Relaxed crystal structures

Zn3TeS2 (Cc), relaxed in r2SCAN:
{"group": "Cc", "cell": {"a": 6.894, "b": 11.951, "c": 6.884, "beta": 109.33}, "sites": [["Zn", "4a", 0, 0.0814, 0], ["Zn", "4a", 0.0361, 0.2354, 0.5021], ["Zn", "4a", 0.0447, 0.3993, 0.0324], ["Te", "4a", 0.4021, 0.086, 0.1347], ["S", "4a", 0.4002, 0.2568, 0.6367], ["S", "4a", 0.402, 0.4172, 0.1358]]}

BaZnS2 (Pnma), relaxed in r2SCAN:
{"group": "Pnma", "cell": {"a": 7.076, "b": 4.041, "c": 13.916}, "sites": [["Ba", "4c", 0.2271, 0.25, 0.1274], ["Zn", "4c", 0.2567, 0.25, 0.8612], ["S", "4c", 0.0147, 0.25, 0.7436], ["S", "4c", 0.2585, 0.25, 0.4487]]}

Zn3Al2S6 (C2), relaxed in r2SCAN:
{"group": "C2", "cell": {"a": 12.003, "b": 5.292, "c": 7.488, "beta": 109.87}, "sites": [["Zn", "2b", 0, 0, 0.5], ["Zn", "4c", 0.1586, 0.4769, 0.321], ["Al", "4c", 0.1666, 0.4738, 0.837], ["S", "4c", 0.0067, 0.2281, 0.7651], ["S", "4c", 0.1659, 0.738, 0.0752], ["S", "4c", 0.1686, 0.7248, 0.5876]]}

CdZn4S5 (P3m1), relaxed in r2SCAN:
{"group": "P3m1", "cell": {"a": 3.864, "c": 31.954}, "sites": [["Cd", "1a", 0, 0, 0], ["Cd", "1a", 0, 0, 0.2093], ["Zn", "1a", 0, 0, 0.409], ["Zn", "1a", 0, 0, 0.6027], ["Zn", "1a", 0, 0, 0.7966], ["Zn", "1b", "1/3", "2/3", 0.1026], ["Zn", "1b", "1/3", "2/3", 0.3121], ["Zn", "1b", "1/3", "2/3", 0.5058], ["Zn", "1b", "1/3", "2/3", 0.6996], ["Zn", "1b", "1/3", "2/3", 0.8933], ["S", "1a", 0, 0, 0.079], ["S", "1a", 0, 0, 0.2883], ["S", "1a", 0, 0, 0.482], ["S", "1a", 0, 0, 0.6758], ["S", "1a", 0, 0, 0.8697], ["S", "1b", "1/3", "2/3", 0.1754], ["S", "1b", "1/3", "2/3", 0.3852], ["S", "1b", "1/3", "2/3", 0.5789], ["S", "1b", "1/3", "2/3", 0.7727], ["S", "1b", "1/3", "2/3", 0.9661]]}

CdZn4S5 (I-4), relaxed in r2SCAN:
{"group": "I-4", "cell": {"a": 8.659, "c": 5.492}, "sites": [["Cd", "2a", 0, 0, 0], ["Zn", "8g", 0.401, 0.1958, 0.0007], ["S", "2c", 0, 0.5, 0.25], ["S", "8g", 0.2108, 0.1074, 0.2685]]}
